Relaxed crystal structures

Ce2Y3Sb3 (P4/mmm), relaxed in PBE:
{"group": "P4/mmm", "cell": {"a": 4.384, "c": 11.864}, "sites": [["Ce", "2f", 0, 0.5, 0], ["Y", "2h", 0.5, 0.5, 0.2517], ["Y", "1b", 0, 0, 0.5], ["Sb", "2g", 0, 0, 0.2127], ["Sb", "1d", 0.5, 0.5, 0.5]]}
